Relaxed structures from a DFT study of a free-standing (0001) film of 12 cation layers cut from layered hexagonal (P63/mmc) AlN; indexed on a 3.3 × 3.3 × 4.1 Å cell, bare

They can include metastable forms, forms that only their symmetry keeps from distorting, and reference structures, such as a clean host or a free molecule. Many lattices were held, and may come from another functional. Learned potentials proposed many of the starting structures, and made any amorphous part.

A film (12 Al and 12 N atoms), relaxed in r2SCAN+rVV10:
24
Lattice="3.2885 0 0 1.6442 2.8479 0 0 0 36.7" pbc="T T F"
N 3.309 1.948 6.979
Al 1.665 0.998 7.07
N 1.665 0.998 9.088
Al 3.309 1.948 9.072
Al 1.665 0.998 11.143
N 3.31 1.947 11.141
N 1.665 0.997 13.202
Al 3.31 1.947 13.202
Al 1.665 0.996 15.261
N 3.31 1.946 15.261
N 1.665 0.995 17.32
Al 3.309 1.945 17.32
Al 1.665 0.994 19.38
N 3.309 1.944 19.38
N 1.665 0.993 21.439
Al 3.309 1.943 21.439
Al 1.665 0.992 23.498
N 3.309 1.942 23.498
N 1.664 0.992 25.559
Al 3.309 1.941 25.557
Al 1.664 0.991 27.628
N 3.308 1.941 27.612
Al 3.308 1.94 29.63
N 1.664 0.991 29.721
